Computed properties of Sc5As4S (I4/m)

The starting structure is a guess, made by putting other elements into another crystal's structure, and relaxing or resizing it with learned potentials.

We optimised the atoms and lattice with plane-wave r2SCAN in our DFT code, keeping the symmetry. For comparison we relaxed it with PBEsol (our DFT code) and the machine-learned potential PET-OMat-S.

Computing times, on virtual CPUs of a shared AMD EPYC server
Method | k-points | One run
r2SCAN (our DFT code) | 6×6×6 | 44 s on 1 CPU
r2SCAN (VASP) | 6×6×6 | not given
PBEsol (our DFT code) | 6×6×6 | 32 s on 1 CPU
r2SCAN+SOC (our DFT code) | 6×6×6 | 63 s on 2 CPUs
OFR2 (VASP) | 6×6×6 | not given
HSE06 (our DFT code) | 6×6×6 | 57 s on 8 CPUs
HISS (our DFT code) | 6×6×6 | 90 s on 8 CPUs
PET-OMat-S | n/a | under 1 s on 1 CPU
One run is the wall time to compute the 10-atom cell from scratch, at fixed geometry with those k-points, plus any analysis of its bands, orbitals and charges, which differs between methods.

The formation energy's elemental references include the S8 molecule. The density of states is a broadened average over interpolated bands, and can be 20% or more from the value at the Fermi level itself.

Property | r2SCAN | PBEsol | PET-OMat-S
Formation energy (eV/atom) | −1.753 | −1.563 | −1.492
Volume per atom (Å³) | 19.96 | 19.26 | 20.12
Bulk modulus (GPa) | n/a | 96 | 87
Density of states at E_F (states/eV per atom) | 0.21 | 0.21 | n/a
Shear modulus (GPa) | n/a | 63 | 55
Debye temperature from elasticity (K) | n/a | 445 | 419
Highest phonon at Γ (cm⁻¹) | n/a | 275 | 253

It has no band gap in r2SCAN, and the states at the Fermi level are mainly Sc d. It has none in HSE06 or HISS either.

At 0 K, PBEsol finds no imaginary vibration at the zone centre.

{"space_group": "I4/m (No. 87)", "abc_angstrom": [8.574, 8.574, 5.431], "angles": [90, 90, 90], "sites": [["S", "2b", 0, 0, 0.5], ["Sc", "2a", 0, 0, 0], ["Sc", "8h", 0.3994, 0.2005, 0], ["As", "8h", 0.0994, 0.2991, 0]]}